Relaxed point defects in Pr2SiTeO4 (Pbcm)

Each is one defect in a periodic cell, named by the atoms that it adds and removes. Nearby atoms may have rearranged, and its site needn't be the most stable one. Unless it was free, the lattice is the bulk crystal's, which may come from another functional.

One interstitial Pr atom (O32Pr17Si8Te8, charge +4, atomic moments summing to 0.6 μB), loosely relaxed in r2SCAN:
65
Lattice="6.3727 -7.2951 0 -6.3727 -7.2951 0 0 0 -11.3019" pbc="T T T"
Si -0.74 -12.739 -11.241
Si 0.793 -1.696 -11.129
O -4.556 -7.692 -11.028
O -1.826 -6.626 -10.955
O 1.728 -10.309 -10.92
O 4.615 -6.678 -10.91
O 1.695 -3.027 -10.925
O -0.236 -8.855 -10.088
O 0.233 -5.33 -10.051
O 0.267 -12.669 -9.911
O -0.275 -1.611 -9.873
Pr 0.576 -10.616 -8.479
Te -2.774 -9.489 -8.479
Te 2.539 -8.094 -8.482
Pr 5.296 -7.072 -8.48
Pr -4.408 -7.031 -8.478
Pr -0.646 -7.027 -8.479
Te 3.11 -5.016 -8.479
Te -2.775 -4.445 -8.476
Pr 0.466 -3.477 -8.478
O -0.274 -1.608 -7.086
O 0.268 -12.67 -7.048
O -0.234 -8.856 -6.872
O 0.234 -5.332 -6.906
O 1.729 -10.311 -6.036
O 4.615 -6.678 -6.047
O -1.824 -6.627 -5.999
O 1.692 -3.03 -6.035
O -4.554 -7.693 -5.929
Si 0.793 -1.696 -5.829
Si -0.738 -12.74 -5.717
Si 0.78 -9.056 -5.607
Si -0.777 -5.428 -5.624
Pr 3.941 -8.946 -5.516
O -1.672 -11.445 -5.367
Pr -2.379 -8.965 -5.44
Pr 2.411 -5.307 -5.424
Pr -3.887 -5.192 -5.377
O 1.746 -7.806 -5.193
O -1.654 -4.096 -5.226
O -0.151 -1.707 -4.475
O 0.275 -12.894 -4.41
O -0.231 -9.243 -4.306
O 0.219 -5.595 -4.31
Pr -0.7 -11.217 -2.828
Te 2.598 -10.345 -2.826
Pr -5.754 -7.487 -2.827
Pr 0.739 -7.55 -2.828
Te -2.651 -6.771 -2.827
Te 3.838 -6.704 -2.828
Pr -0.658 -3.865 -2.828
Te 2.56 -3.035 -2.83
O -0.231 -9.243 -1.351
O 0.217 -5.595 -1.344
O 0.274 -12.893 -1.245
O -0.151 -1.707 -1.181
O 1.745 -7.805 -0.465
O -1.656 -4.095 -0.429
O -1.673 -11.445 -0.29
Pr -3.89 -5.192 -0.276
Pr -2.38 -8.963 -0.22
Pr 2.409 -5.306 -0.23
Pr 3.943 -8.945 -0.144
Si 0.779 -9.056 -0.049
Si -0.779 -5.428 -0.03

One interstitial Pr atom (O32Pr17Si8Te8, charge +2, atomic moments summing to 0.6 μB), loosely relaxed in r2SCAN:
65
Lattice="6.3727 -7.2951 0 -6.3727 -7.2951 0 0 0 -11.3019" pbc="T T T"
Si 0.793 -1.71 -11.209
O 1.783 -10.288 -11.004
O -1.729 -6.616 -10.955
O 4.651 -6.681 -10.935
O 1.733 -3 -10.928
O 0.27 -12.496 -10.086
O -0.258 -8.923 -10.099
O 0.29 -5.266 -10.021
O -0.184 -1.541 -9.883
Pr -4.734 -6.746 -8.915
Te 2.445 -8.23 -8.467
Pr -0.616 -6.985 -8.477
Te 3.487 -4.726 -8.494
Pr 0.44 -10.63 -8.435
Te -2.934 -8.919 -8.424
Pr 5.122 -7.197 -8.379
Te -2.765 -4.434 -8.436
Pr 0.657 -3.41 -8.445
O 0.284 -12.737 -7.022
O 0.275 -5.304 -6.909
O -0.342 -1.726 -6.925
O -0.285 -8.906 -6.845
O 1.661 -10.382 -5.97
O -1.745 -6.661 -5.981
O 4.624 -6.727 -5.984
O 1.711 -3.053 -6.015
Si -0.725 -12.775 -5.698
Si 0.734 -1.796 -5.677
Si 0.741 -9.093 -5.592
Si -0.737 -5.437 -5.617
Pr 3.897 -9.066 -5.516
Pr 2.453 -5.37 -5.537
Pr -3.887 -5.306 -5.464
Pr -2.423 -8.973 -5.42
O -4.677 -7.791 -5.406
O -1.657 -11.477 -5.345
O 1.725 -7.845 -5.209
O -1.671 -4.157 -5.208
O 0.283 -12.89 -4.39
O -0.261 -9.23 -4.281
O 0.283 -5.584 -4.323
O -0.25 -1.902 -4.345
Pr -0.709 -11.213 -2.856
Te 2.608 -10.354 -2.854
Pr -5.68 -7.522 -2.888
Pr 0.751 -7.535 -2.823
Te -2.574 -6.737 -2.813
Te 3.831 -6.722 -2.83
Pr -0.657 -3.875 -2.821
Te 2.557 -3.057 -2.809
O -0.228 -9.232 -1.356
O 0.27 -12.902 -1.344
O 0.284 -5.562 -1.314
O -0.187 -1.78 -1.226
O -1.701 -11.458 -0.43
O 1.726 -7.784 -0.443
O -1.62 -4.08 -0.418
Pr -3.852 -5.181 -0.3
Pr -2.376 -8.951 -0.189
Pr 3.927 -8.948 -0.161
Si 0.781 -9.063 -0.053
Pr 2.448 -5.324 -0.13
Si -0.75 -12.728 -0.045
O -4.597 -7.684 -0.011
Si -0.72 -5.392 -0.01

One interstitial Si atom (O32Pr16Si9Te8, charge +4), loosely relaxed in r2SCAN:
65
Lattice="6.3727 -7.2951 0 -6.3727 -7.2951 0 0 0 -11.3019" pbc="T T T"
Si -0.814 -5.384 -11.231
O 1.704 -10.282 -10.905
O 4.611 -6.684 -10.902
O 1.665 -3.091 -10.949
O -1.97 -6.566 -10.685
O 0.268 -12.575 -10.079
O -0.292 -8.876 -10.037
O 0.205 -5.357 -9.956
O -0.259 -1.635 -10.001
Si -3.043 -6.46 -9.339
Pr 0.592 -10.703 -8.524
Te -3.23 -8.781 -8.538
Te 2.78 -8.083 -8.453
Pr 5.715 -7.036 -8.498
Te 3.585 -4.524 -8.481
Te -2.714 -4.187 -8.471
Pr 0.614 -3.406 -8.495
Pr -0.244 -7.14 -8.251
O 0.322 -12.617 -6.979
O -0.24 -1.656 -6.998
O -0.27 -9.081 -6.895
O 0.308 -5.26 -6.903
O -1.673 -6.705 -6.085
O 4.678 -6.692 -6.074
O 1.77 -3.033 -6.068
O 1.782 -10.378 -6.008
Si -0.714 -12.748 -5.688
Si 0.777 -1.795 -5.699
Si 0.772 -9.168 -5.612
Si -0.738 -5.437 -5.631
Pr 3.949 -8.972 -5.537
Pr -3.92 -5.365 -5.494
Pr 2.471 -5.356 -5.518
Pr -2.423 -9.017 -5.437
O -4.63 -7.813 -5.354
O -1.676 -11.481 -5.29
O 1.67 -7.843 -5.284
O -1.72 -4.181 -5.289
O 0.286 -12.902 -4.375
O -0.243 -1.95 -4.402
O -0.248 -9.286 -4.315
O 0.26 -5.586 -4.327
Pr -0.75 -11.257 -2.882
Pr -5.69 -7.602 -2.866
Te 3.8 -6.794 -2.853
Te 2.517 -3.164 -2.855
Te 2.562 -10.376 -2.843
Pr 0.706 -7.565 -2.845
Te -2.576 -6.771 -2.802
Pr -0.715 -3.919 -2.821
O 0.175 -12.915 -1.361
O -0.271 -9.245 -1.319
O -0.286 -1.933 -1.305
O 0.136 -5.664 -1.229
O -1.759 -11.483 -0.419
O -4.644 -7.84 -0.372
O 1.697 -7.795 -0.417
Pr -4.087 -5.13 -0.437
Pr -2.475 -9.114 -0.285
O -1.751 -4.136 -0.35
Pr 3.921 -8.951 -0.136
Pr 2.398 -5.399 -0.118
Si -0.799 -12.745 -0.025
Si 0.724 -9.041 -0.015
Si 0.736 -1.796 -0.009

One interstitial Si atom (O32Pr16Si9Te8, charge +3, atomic moments summing to 0.5 μB), loosely relaxed in r2SCAN:
65
Lattice="6.3727 -7.2951 0 -6.3727 -7.2951 0 0 0 -11.3019" pbc="T T T"
Si -0.805 -5.379 -11.225
O 1.677 -10.322 -10.931
O 4.594 -6.707 -10.924
O 1.674 -3.079 -10.939
O -1.947 -6.545 -10.687
O 0.242 -12.594 -10.087
O -0.311 -8.903 -10.048
O 0.223 -5.34 -9.952
O -0.262 -1.637 -10.001
Si -3.069 -6.29 -9.356
Pr 0.602 -10.717 -8.533
Te -3.299 -8.55 -8.476
Te 2.729 -8.075 -8.472
Pr 5.682 -7.027 -8.507
Te 3.643 -4.459 -8.486
Pr 0.659 -3.395 -8.487
Te -2.636 -4.087 -8.408
Pr -0.327 -7.14 -8.272
O 0.34 -12.638 -6.98
O -0.242 -1.654 -6.993
O -0.27 -9.083 -6.901
O 0.325 -5.278 -6.9
O -1.662 -6.706 -6.062
O 4.687 -6.702 -6.072
O 1.766 -3.033 -6.075
O 1.773 -10.391 -6.005
Si -0.698 -12.759 -5.691
Si 0.776 -1.794 -5.699
Si 0.772 -9.171 -5.623
Si -0.713 -5.444 -5.622
Pr 2.489 -5.377 -5.558
Pr 3.946 -8.993 -5.541
Pr -3.899 -5.376 -5.51
Pr -2.415 -9.039 -5.449
O -1.662 -11.493 -5.293
O 1.68 -7.853 -5.292
O -4.629 -7.818 -5.339
O -1.691 -4.195 -5.241
O 0.297 -12.908 -4.375
O -0.244 -1.95 -4.401
O -0.246 -9.286 -4.322
O 0.291 -5.6 -4.323
Pr -0.772 -11.255 -2.883
Te 2.558 -10.371 -2.864
Pr -5.686 -7.613 -2.867
Te 3.802 -6.779 -2.859
Te 2.521 -3.145 -2.856
Pr 0.717 -7.576 -2.844
Te -2.554 -6.792 -2.814
Pr -0.712 -3.931 -2.817
O 0.156 -12.928 -1.373
O -0.296 -9.256 -1.325
O -0.294 -1.944 -1.303
O 0.148 -5.669 -1.221
Pr -4.094 -5.196 -0.451
O -1.77 -11.499 -0.433
O -4.658 -7.844 -0.394
O 1.687 -7.826 -0.42
O -1.744 -4.137 -0.361
Pr -2.485 -9.131 -0.215
Pr 3.906 -8.999 -0.108
Pr 2.398 -5.423 -0.085
Si -0.815 -12.761 -0.034
Si 0.708 -9.07 -0.025
Si 0.73 -1.796 -0.01

O in place of one Pr atom (O33Pr15Si8Te8, charge +1), loosely relaxed in r2SCAN:
64
Lattice="6.3727 -7.2951 0 -6.3727 -7.2951 0 0 0 -11.3019" pbc="T T T"
Si -0.751 -12.813 -11.285
Si 0.772 -1.828 -11.26
Pr -2.441 -9.217 -11.222
O 1.694 -10.357 -10.973
O 4.648 -6.764 -10.892
O 1.72 -3.101 -10.873
O -0.362 -9.047 -10.105
O 0.165 -5.434 -10.14
O 0.268 -12.637 -9.999
O -0.259 -1.716 -9.982
O -2.848 -6.126 -9.384
Pr 0.449 -10.584 -8.495
Pr 5.744 -7.079 -8.457
Te 3.603 -4.469 -8.476
Te -2.77 -3.963 -8.541
Pr 0.507 -3.664 -8.504
Te 2.845 -8.395 -8.427
Te -3.59 -7.691 -8.397
O 0.272 -12.592 -6.933
O -0.184 -1.688 -6.945
O -0.313 -9.095 -6.831
O 0.2 -5.341 -6.823
O 1.827 -3.025 -6.059
O 1.784 -10.369 -5.961
O 4.68 -6.74 -6.036
Si -0.733 -12.779 -5.638
Pr -2.36 -9.124 -5.628
Si 0.763 -9.149 -5.612
Pr -3.955 -5.367 -5.633
Pr 2.428 -5.421 -5.574
Si 0.822 -1.807 -5.648
Pr 3.968 -9.057 -5.472
Si -0.744 -5.486 -5.52
O -1.857 -6.711 -5.353
O -1.705 -11.536 -5.228
O 1.718 -7.864 -5.242
O -4.587 -7.841 -5.205
O -1.694 -4.182 -5.209
O 0.315 -12.927 -4.358
O -0.227 -9.298 -4.289
O 0.353 -5.573 -4.275
O -0.196 -1.952 -4.347
Pr -0.69 -11.237 -2.807
Te 2.602 -10.459 -2.814
Pr -5.608 -7.595 -2.799
Pr 0.842 -7.634 -2.838
Te 3.885 -6.787 -2.823
Pr -0.609 -3.873 -2.825
Te 2.641 -3.054 -2.797
Te -2.243 -6.779 -2.708
O -0.277 -9.278 -1.357
O 0.362 -5.579 -1.395
O 0.278 -12.956 -1.276
O -0.231 -1.948 -1.274
O -1.843 -6.789 -0.541
O -1.711 -11.553 -0.383
O 1.696 -7.861 -0.394
O -1.699 -4.234 -0.45
O -4.605 -7.874 -0.346
Si -0.746 -5.528 -0.161
Pr 3.933 -9.094 -0.103
Pr 2.411 -5.465 -0.073
Si 0.703 -9.12 -0.037
Pr -3.964 -5.349 -0.034

O in place of one Pr atom (O33Pr15Si8Te8, charge +3), loosely relaxed in r2SCAN:
64
Lattice="6.3727 -7.2951 0 -6.3727 -7.2951 0 0 0 -11.3019" pbc="T T T"
Si -0.672 -12.73 -11.282
Pr -2.518 -9.166 -11.284
Si -0.555 -5.299 -11.296
Si 0.688 -1.878 -11.273
Pr 2.551 -5.486 -11.214
O -1.511 -6.622 -11.142
O 4.693 -6.689 -10.876
O 1.76 -10.222 -10.82
O 1.676 -3.117 -10.842
Te -3.249 -5.577 -10.526
O -0.33 -8.948 -10.039
O -0.329 -1.707 -9.973
O 0.243 -12.568 -9.934
O 0.351 -5.325 -9.932
O -2.998 -7.494 -9.603
Pr 0.706 -10.673 -8.563
Te 2.585 -7.917 -8.468
Pr -0.705 -7.103 -8.523
Pr 5.557 -6.95 -8.493
Pr 0.719 -3.356 -8.451
Te -2.588 -11.313 -8.446
Te -4.09 -7.708 -7.954
O 0.213 -5.343 -7.058
O -0.275 -8.981 -6.96
O 0.238 -12.528 -6.925
O -0.359 -1.712 -6.931
O 1.788 -10.341 -6.119
O 4.651 -6.701 -6.07
O -1.738 -6.725 -6.019
O 1.625 -3.126 -5.997
Pr -2.429 -9.239 -5.709
Si 0.757 -9.135 -5.679
Si -0.77 -5.451 -5.733
Pr 2.446 -5.522 -5.748
Si 0.698 -1.821 -5.659
Si -0.754 -12.75 -5.633
Pr 3.919 -9.031 -5.578
Pr -3.96 -5.405 -5.644
O -4.653 -7.851 -5.464
O -1.729 -4.149 -5.504
O -1.786 -11.559 -5.188
O 1.693 -7.874 -5.221
O -0.232 -9.305 -4.36
O 0.268 -5.577 -4.44
O 0.272 -12.905 -4.349
O -0.277 -1.86 -4.339
Pr -0.449 -3.788 -2.964
Te -3.661 -10.011 -2.86
Pr -0.763 -11.237 -2.792
Te 2.744 -10.627 -2.775
Pr 0.637 -7.497 -2.843
Te 3.704 -6.896 -2.825
Te -2.887 -6.027 -2.725
Pr -5.723 -7.48 -2.645
O 0.172 -12.89 -1.353
O -0.271 -9.249 -1.334
O 0.402 -5.357 -1.309
O -0.337 -2.057 -1.264
O 1.63 -7.78 -0.46
O -1.73 -11.51 -0.368
O -4.713 -7.973 -0.418
Si 0.721 -9.071 -0.013
Pr 3.885 -9.035 -0.038
O -1.711 -4.135 -0.014

O in place of one Pr atom (O33Pr15Si8Te8, charge -1), relaxed in r2SCAN:
64
Lattice="6.3727 -7.2951 0 -6.3727 -7.2951 0 0 0 -11.3019" pbc="T T T"
Si 0.842 -1.79 -11.29
O 1.807 -10.324 -10.992
O 4.715 -6.712 -10.954
O -1.818 -6.591 -11.004
O 1.867 -3.008 -10.971
O 0.344 -12.573 -10.059
O -0.29 -9.063 -10.144
O 0.375 -5.193 -10.144
O -0.187 -1.689 -10.015
Pr 0.483 -10.571 -8.527
Te 3.016 -8.477 -8.492
Te 3.648 -4.603 -8.497
Te -2.657 -3.896 -8.532
Pr 0.683 -3.535 -8.482
Te -3.381 -8.464 -8.407
Pr 6.064 -7.044 -8.431
O -4.322 -6.709 -8.031
O 0.216 -12.446 -6.934
O 0.357 -5.239 -6.859
O -0.188 -1.736 -6.922
O -0.272 -9.168 -6.817
O 1.867 -10.384 -5.95
O -1.779 -6.693 -5.975
O 4.732 -6.733 -6.041
O 1.834 -3.101 -5.94
Pr -3.91 -5.507 -5.837
Si -0.727 -5.496 -5.684
Si -0.736 -12.734 -5.636
Si 0.822 -9.182 -5.62
Si 0.827 -1.871 -5.639
Pr 4.002 -9.089 -5.488
Pr -2.335 -9.023 -5.492
Pr 2.439 -5.406 -5.548
O -4.622 -7.869 -5.28
O 1.76 -7.872 -5.296
O -1.672 -4.213 -5.256
O -1.717 -11.514 -5.186
O 0.332 -12.909 -4.384
O -0.162 -9.293 -4.28
O 0.272 -5.671 -4.341
O -0.191 -1.991 -4.334
Pr -5.586 -7.573 -2.854
Te -2.553 -6.743 -2.853
Pr -0.652 -11.238 -2.821
Te 2.643 -10.375 -2.797
Pr 0.785 -7.581 -2.843
Te 3.874 -6.77 -2.841
Pr -0.673 -3.972 -2.847
Te 2.618 -3.116 -2.795
O -0.189 -9.234 -1.379
O 0.327 -12.912 -1.329
O 0.273 -5.657 -1.348
O -0.159 -1.927 -1.306
O -1.63 -4.149 -0.468
O -1.635 -11.488 -0.429
O 1.758 -7.813 -0.378
O -4.613 -7.769 -0.304
Pr 4.019 -9.004 -0.186
Pr 2.465 -5.336 -0.154
Pr -2.351 -8.925 -0.128
Pr -3.864 -5.326 -0.138
Si -0.691 -12.756 -0.022
Si 0.798 -9.099 -0.047
Si -0.712 -5.446 -0.008

O in place of one Pr atom (O33Pr15Si8Te8, charge -3), loosely relaxed in r2SCAN:
64
Lattice="6.3727 -7.2951 0 -6.3727 -7.2951 0 0 0 -11.3019" pbc="T T T"
Pr 3.96 -9.098 -11.295
Si 0.787 -1.812 -11.288
O -1.698 -6.729 -11.136
O 1.811 -10.351 -10.979
O 4.75 -6.722 -10.933
O 1.765 -3.067 -10.94
Pr -2.455 -9.07 -10.792
O -0.224 -9.112 -10.051
O 0.391 -5.241 -10.116
O 0.33 -12.549 -10.044
O -0.214 -1.674 -9.987
Te -2.472 -11.661 -8.475
Pr 0.782 -10.571 -8.478
O -3.811 -9.088 -8.525
Te 2.686 -7.886 -8.488
Te -3.509 -6.992 -8.488
Pr 5.768 -6.985 -8.483
Te -2.538 -4.153 -8.474
Pr 0.792 -3.459 -8.484
O -0.208 -1.663 -6.981
O 0.333 -12.553 -6.914
O -0.226 -9.103 -6.912
O 0.397 -5.234 -6.839
Pr -2.429 -9.065 -6.09
O 1.809 -10.345 -5.981
O 4.746 -6.72 -6.022
O 1.775 -3.047 -6.044
O -1.695 -6.724 -5.821
Pr 3.959 -9.091 -5.672
Si -0.674 -5.486 -5.653
Si 0.791 -1.802 -5.678
Si -0.69 -12.731 -5.643
Si 0.767 -9.13 -5.623
Pr -3.838 -5.423 -5.582
Pr 2.471 -5.44 -5.621
O -4.62 -7.823 -5.363
O -1.687 -11.496 -5.265
O 1.725 -7.853 -5.25
O -1.625 -4.19 -5.247
O -0.234 -1.917 -4.387
O 0.313 -12.877 -4.335
O -0.256 -9.264 -4.338
O 0.325 -5.612 -4.31
Pr -0.76 -11.16 -2.825
Te 2.649 -10.274 -2.832
Pr 0.71 -7.576 -2.827
Pr -5.612 -7.546 -2.829
Te 3.812 -6.695 -2.822
Te -2.631 -6.602 -2.823
Pr -0.657 -3.925 -2.83
Te 2.606 -2.991 -2.844
O 0.314 -12.875 -1.319
O -0.244 -9.275 -1.332
O 0.324 -5.614 -1.346
O -0.236 -1.921 -1.28
O -1.692 -11.499 -0.392
O 1.722 -7.859 -0.411
O -1.627 -4.193 -0.412
O -4.624 -7.831 -0.292
Pr -3.838 -5.434 -0.066
Si -0.692 -12.73 -0.013
Si 0.765 -9.139 -0.04
Si -0.677 -5.491 -0.003
Pr 2.469 -5.45 -0.025

O in place of one Pr atom (O33Pr15Si8Te8, charge -5), loosely relaxed in r2SCAN:
64
Lattice="6.3727 -7.2951 0 -6.3727 -7.2951 0 0 0 -11.3019" pbc="T T T"
Si -0.742 -12.667 -11.295
Pr 3.977 -9.14 -11.267
Si -0.743 -5.508 -11.282
Si 0.763 -1.774 -11.288
Pr -3.893 -5.484 -11.23
O 1.869 -10.396 -11.105
O -1.77 -6.723 -11.013
O 4.694 -6.66 -10.929
O 1.766 -2.969 -10.834
Pr -2.319 -9.029 -10.576
O -0.028 -8.944 -10.237
O 0.342 -5.215 -10.128
O 0.228 -12.467 -9.995
O -0.302 -1.658 -10.025
Pr 0.526 -10.373 -8.492
O -1.65 -9.379 -8.486
Te 2.636 -8.017 -8.474
Te -4.107 -7.467 -8.481
Pr 5.61 -6.952 -8.478
Te 3.425 -4.616 -8.478
Te -2.598 -4.18 -8.485
Pr 0.574 -3.471 -8.481
O 0.229 -12.464 -6.966
O -0.301 -1.66 -6.933
O 0.343 -5.214 -6.833
O -0.025 -8.973 -6.724
Pr -2.317 -9.036 -6.396
O 1.77 -2.97 -6.123
O -1.765 -6.728 -5.951
O 4.698 -6.66 -6.029
O 1.883 -10.405 -5.836
Si -0.74 -12.665 -5.664
Pr 3.979 -9.141 -5.686
Pr -3.89 -5.489 -5.738
Si -0.742 -5.509 -5.68
Si 0.766 -1.777 -5.672
Pr 2.431 -5.383 -5.586
Si 0.908 -9.158 -5.459
O -1.725 -11.409 -5.327
O -4.739 -7.771 -5.257
O -1.686 -4.231 -5.249
O 1.851 -7.858 -5.139
O 0.274 -12.8 -4.367
O -0.246 -1.983 -4.375
O 0.25 -5.676 -4.341
O -0.134 -9.287 -4.21
Pr -0.792 -11.131 -2.829
Te 2.753 -10.21 -2.821
Pr -5.641 -7.54 -2.83
Pr 0.782 -7.544 -2.831
Te -2.664 -6.596 -2.831
Te 3.856 -6.629 -2.83
Pr -0.708 -3.966 -2.829
Te 2.497 -3.123 -2.825
O -0.136 -9.283 -1.447
O 0.272 -12.8 -1.291
O 0.248 -5.676 -1.319
O -0.249 -1.977 -1.281
O 1.853 -7.852 -0.522
O -4.738 -7.77 -0.402
O -1.684 -4.227 -0.411
O -1.723 -11.408 -0.329
Si 0.905 -9.145 -0.197
Pr 2.43 -5.378 -0.075

O in place of one Pr atom (O33Pr15Si8Te8, charge +2, atomic moments summing to 0.6 μB), loosely relaxed in r2SCAN:
64
Lattice="6.3727 -7.2951 0 -6.3727 -7.2951 0 0 0 -11.3019" pbc="T T T"
Si -0.663 -12.738 -11.283
Pr 2.556 -5.429 -11.271
Si -0.552 -5.284 -11.281
Si 0.673 -1.885 -11.282
O -1.492 -6.605 -11.065
O 4.678 -6.676 -10.873
O 1.744 -10.225 -10.822
O 1.69 -3.092 -10.835
Te -3.274 -5.563 -10.555
O -0.341 -8.943 -10.034
O -0.336 -1.705 -9.981
O 0.262 -12.591 -9.935
O 0.363 -5.285 -9.926
O -3.034 -7.488 -9.602
Pr 0.701 -10.679 -8.557
Te 2.594 -7.946 -8.467
Pr -0.705 -7.084 -8.528
Pr 5.554 -6.957 -8.485
Te -2.571 -11.336 -8.442
Pr 0.747 -3.331 -8.447
Te -4.103 -7.685 -7.935
O 0.229 -5.301 -7.073
O -0.288 -8.976 -6.964
O 0.256 -12.532 -6.917
O -0.37 -1.711 -6.913
O 1.778 -10.337 -6.115
O -1.724 -6.688 -6.112
O 4.649 -6.682 -6.059
O 1.64 -3.102 -6.008
Si -0.758 -5.428 -5.755
Si 0.748 -9.125 -5.686
Pr 2.451 -5.46 -5.688
Si -0.743 -12.739 -5.631
Pr -2.436 -9.178 -5.641
Pr -3.945 -5.386 -5.553
Si 0.684 -1.828 -5.64
Pr 3.902 -9.007 -5.539
O -1.736 -4.146 -5.487
O -4.677 -7.852 -5.419
O -1.753 -11.529 -5.194
O 1.676 -7.851 -5.245
O 0.27 -5.556 -4.461
O -0.25 -9.294 -4.376
O 0.279 -12.911 -4.343
O -0.286 -1.894 -4.319
Te -3.739 -10.246 -2.854
Pr 0.648 -7.537 -2.851
Pr -0.593 -3.843 -2.946
Pr -0.725 -11.25 -2.782
Te 2.655 -10.519 -2.801
Te 3.744 -6.814 -2.824
Te -2.63 -6.463 -2.815
Pr -5.666 -7.514 -2.661
O 0.179 -12.927 -1.351
O -0.288 -9.242 -1.321
O 0.39 -5.351 -1.299
O -0.35 -2.069 -1.272
O -1.69 -11.49 -0.36
O -4.732 -7.98 -0.441
O 1.621 -7.769 -0.443
Pr -2.521 -9.088 -0.059
Pr 3.861 -9.019 -0.08
Si 0.711 -9.064 -0.007
O -1.723 -4.134 -0.041

O in place of one Pr atom (O33Pr15Si8Te8, charge -2, atomic moments summing to 0.6 μB), relaxed in r2SCAN:
64
Lattice="6.3727 -7.2951 0 -6.3727 -7.2951 0 0 0 -11.3019" pbc="T T T"
Si 0.836 -1.781 -11.285
O 1.82 -10.319 -10.994
O -1.782 -6.629 -11.034
O 1.842 -3.017 -10.974
O 4.732 -6.695 -10.932
O 0.358 -12.551 -10.052
O -0.276 -9.076 -10.147
O 0.395 -5.219 -10.15
O -0.186 -1.668 -10.003
Te -2.613 -4.02 -8.553
Pr 0.616 -10.523 -8.518
Te 2.839 -8.092 -8.471
Te 3.714 -4.396 -8.512
Pr 0.651 -3.537 -8.491
Te -3.423 -8.49 -8.383
Pr 5.969 -7.007 -8.426
O -4.445 -6.77 -7.969
O 0.204 -12.405 -6.944
O 0.364 -5.266 -6.874
O -0.191 -1.738 -6.928
O -0.266 -9.18 -6.803
O 4.75 -6.717 -6.059
O 1.865 -10.401 -5.955
O -1.756 -6.729 -5.971
Pr -3.908 -5.552 -5.896
O 1.812 -3.13 -5.921
Si -0.719 -5.517 -5.694
Si -0.728 -12.716 -5.639
Si 0.82 -9.201 -5.604
Pr 3.99 -9.148 -5.617
Pr 2.448 -5.467 -5.624
Si 0.817 -1.886 -5.638
Pr -2.338 -9.058 -5.5
O -4.623 -7.895 -5.262
O 1.758 -7.9 -5.253
O -1.663 -4.232 -5.28
O -1.727 -11.518 -5.175
O 0.343 -12.905 -4.395
O 0.285 -5.676 -4.355
O -0.166 -9.316 -4.269
O -0.217 -1.997 -4.345
Pr -5.594 -7.574 -2.859
Te -2.568 -6.738 -2.865
Pr -0.674 -3.971 -2.852
Pr -0.655 -11.246 -2.815
Te 2.669 -10.342 -2.789
Pr 0.796 -7.577 -2.845
Te 3.865 -6.75 -2.844
Te 2.624 -3.092 -2.778
O -0.19 -9.243 -1.383
O 0.292 -5.654 -1.358
O 0.342 -12.911 -1.321
O -0.178 -1.914 -1.289
O -1.612 -4.165 -0.461
O -1.625 -11.487 -0.435
O 1.754 -7.818 -0.409
O -4.604 -7.77 -0.293
Si 0.802 -9.102 -0.057
Pr -2.347 -8.953 -0.107
Pr 4.01 -9.035 -0.065
Pr 2.481 -5.364 -0.122
Pr -3.84 -5.341 -0.118
Si -0.672 -12.744 -0.013
Si -0.692 -5.465 -0.015

O in place of one Pr atom (O33Pr15Si8Te8, charge -4, atomic moments summing to 0.7 μB), loosely relaxed in r2SCAN:
64
Lattice="6.3727 -7.2951 0 -6.3727 -7.2951 0 0 0 -11.3019" pbc="T T T"
Si -0.744 -12.676 -11.29
Pr -3.892 -5.452 -11.258
Si -0.754 -5.49 -11.297
Si 0.792 -1.773 -11.284
O 1.838 -10.349 -11.051
O -1.773 -6.706 -11.009
O 4.705 -6.681 -10.951
O 1.814 -2.953 -10.814
Pr -2.293 -9.041 -10.608
O 0.336 -5.188 -10.151
O -0.04 -8.876 -10.136
O 0.23 -12.485 -9.987
O -0.274 -1.664 -10.025
Pr 0.537 -10.439 -8.488
O -1.776 -9.807 -8.485
Te 2.741 -8.056 -8.478
Te -3.999 -7.453 -8.482
Pr 5.707 -7.001 -8.478
Te 3.327 -4.925 -8.478
Te -2.61 -4.108 -8.482
Pr 0.573 -3.483 -8.481
O 0.231 -12.481 -6.974
O -0.274 -1.665 -6.935
O -0.036 -8.896 -6.822
O 0.338 -5.187 -6.81
Pr -2.292 -9.044 -6.361
O 1.818 -2.954 -6.145
O -1.769 -6.709 -5.954
O 4.708 -6.681 -6.009
O 1.85 -10.355 -5.896
Si -0.742 -12.675 -5.67
Pr -3.889 -5.455 -5.708
Si -0.752 -5.491 -5.664
Si 0.794 -1.774 -5.676
Pr 3.988 -9.102 -5.638
Si 0.878 -9.1 -5.531
Pr 2.415 -5.339 -5.497
O -1.73 -11.413 -5.361
O -4.719 -7.763 -5.261
O 1.83 -7.821 -5.162
O -1.703 -4.215 -5.234
O 0.273 -12.785 -4.37
O -0.216 -1.992 -4.378
O -0.177 -9.259 -4.283
O 0.235 -5.657 -4.319
Pr -0.767 -11.115 -2.829
Te 2.68 -10.237 -2.823
Pr 0.737 -7.552 -2.83
Pr -5.63 -7.538 -2.83
Te -2.658 -6.603 -2.829
Te 3.865 -6.645 -2.83
Pr -0.732 -3.955 -2.828
Te 2.526 -3.114 -2.827
O -0.182 -9.254 -1.372
O 0.272 -12.785 -1.288
O 0.234 -5.658 -1.339
O -0.219 -1.988 -1.28
O 1.83 -7.818 -0.499
O -4.719 -7.763 -0.398
O -1.701 -4.212 -0.426
O -1.73 -11.413 -0.297
Pr 2.414 -5.337 -0.16
Si 0.874 -9.091 -0.125
Pr 3.986 -9.101 -0.015
